Relaxed structures: Zn0.5625Cd0.4375Se/Zn0.8125Cd0.125Mg0.0625S0.125Se0.875 on MgS(001)

Each layer is strained to the substrate's lattice, and an alloy is one quasirandom cell.

Bulk Zn0.8125Cd0.125Mg0.0625S0.125Se0.875, strained in its (001) plane (2 Cd, 1 Mg, 2 S, 14 Se and 13 Zn atoms), relaxed in r2SCAN+rVV10:
32
Lattice="7.9861 0 0 0 7.9861 0 0 0 11.4781" pbc="T T T"
Cd 3.989 4.083 0.681
Zn 0.027 4.023 0.75
Zn 3.915 7.905 0.756
Zn 0.076 7.957 0.801
S 1.999 7.96 2.147
Se 5.986 7.972 2.12
Se 6.085 3.996 2.234
Se 1.918 4.002 2.259
Zn 1.973 1.898 3.529
Zn 1.971 6.077 3.534
Zn 6.015 1.958 3.586
Zn 6.019 6.021 3.592
Se 3.977 1.928 4.94
Se 3.97 6.037 4.921
Se 0.017 1.981 5.032
Se 0.028 6.007 5.003
Zn 0.026 4.02 6.444
Mg 3.942 3.994 6.421
Zn 0.024 7.964 6.441
Zn 3.965 7.962 6.403
Se 5.983 7.877 7.775
Se 6.024 4.123 7.86
Se 1.996 7.975 7.88
Se 1.94 4.004 7.977
Zn 1.965 1.965 9.323
Cd 6.031 1.973 9.325
Zn 2.027 6.024 9.377
Zn 5.956 6.041 9.382
S 3.986 6.127 10.679
Se 3.886 1.875 10.789
Se 0.005 6.011 10.79
Se 0.113 1.981 10.9

A superlattice of the two layers (14 Cd, 1 Mg, 3 S, 45 Se and 33 Zn atoms), relaxed in r2SCAN:
96
Lattice="7.9861 0 0 0 7.9861 0 0 0 35.5218" pbc="T T T"
Zn 0.021 0.026 0.698
Zn 3.97 0.026 0.663
Zn 0.033 3.963 0.69
Cd 3.944 3.97 0.7
Se 5.976 0.013 2.031
Se 2.007 0.087 2.127
Se 6.092 4 2.174
Se 1.882 3.881 2.3
Zn 1.973 1.917 3.75
Cd 5.987 1.952 3.79
Cd 1.985 6.039 3.777
Cd 6 6.056 3.782
Se 0.114 1.866 5.323
Se 3.859 1.882 5.307
Se 0 6.084 5.475
Se 3.991 6.086 5.456
Zn 0.033 0.03 6.928
Zn 3.949 0.036 6.926
Cd 0.05 3.926 6.926
Cd 3.941 3.936 6.926
Se 5.993 0.117 8.287
Se 1.98 0.005 8.419
Se 5.989 3.879 8.533
Se 1.994 3.997 8.669
Zn 1.976 1.93 9.948
Zn 6.013 1.921 9.941
Cd 6.019 6.066 9.945
Zn 1.972 6.065 9.952
Se 3.995 1.863 11.312
Se 0.002 1.969 11.401
Se 3.881 6.107 11.443
Se 0.116 5.992 11.535
Zn 0.034 0.03 12.889
Zn 3.948 0.037 12.92
Zn 0.039 3.94 12.884
Cd 3.953 3.942 12.891
Se 5.997 0.012 14.231
Se 1.974 0.124 14.373
Se 6.102 3.995 14.366
Se 1.885 3.865 14.491
Cd 6.035 1.949 15.993
Zn 1.943 1.954 16.003
Cd 1.949 6.025 15.952
Cd 6.056 6.053 15.977
Se 3.883 1.867 17.47
Se 0.102 1.974 17.619
Se 3.993 6.127 17.574
Se 0.019 6.003 17.727
Zn 0.027 3.962 19.049
Cd 3.994 3.966 19.005
Zn 0.079 0.027 19.106
Zn 3.911 0.032 19.099
Se 5.994 0.032 20.437
S 1.991 0.023 20.469
Se 6.094 3.971 20.549
Se 1.912 3.975 20.569
Zn 1.971 6.081 21.813
Zn 1.966 1.909 21.879
Zn 6.021 1.965 21.934
Zn 6.019 6.027 21.87
Se 3.971 6.045 23.204
Se 3.977 1.937 23.271
Se 0.028 6.01 23.29
Se 0.016 1.985 23.371
Zn 0.031 4.032 24.749
Mg 3.958 4.016 24.716
Zn 0.024 7.955 24.747
Zn 3.964 7.959 24.707
Se 5.981 7.874 26.077
Se 6.028 4.129 26.159
Se 1.997 7.972 26.182
Se 1.955 4.008 26.269
Zn 1.968 1.969 27.618
Cd 6.028 1.975 27.618
Zn 2.028 6.022 27.674
Zn 5.955 6.041 27.681
S 3.986 6.123 28.973
Se 3.887 1.88 29.09
Se 0.006 6.01 29.077
Se 0.113 1.985 29.192
Zn 0.027 4.028 30.516
Cd 3.991 4.088 30.462
Zn 3.916 7.9 30.52
Zn 0.078 7.954 30.562
S 1.995 7.944 31.907
Se 5.993 7.956 31.88
Se 1.914 4.019 32.031
Se 6.091 4.014 32.008
Zn 1.969 1.896 33.258
Zn 6.02 1.956 33.317
Zn 1.963 6.08 33.331
Zn 6.035 6.026 33.39
Se 3.977 1.897 34.637
Se 3.975 6.09 34.7
Se 0.02 1.976 34.756
Se 0.033 6.003 34.833
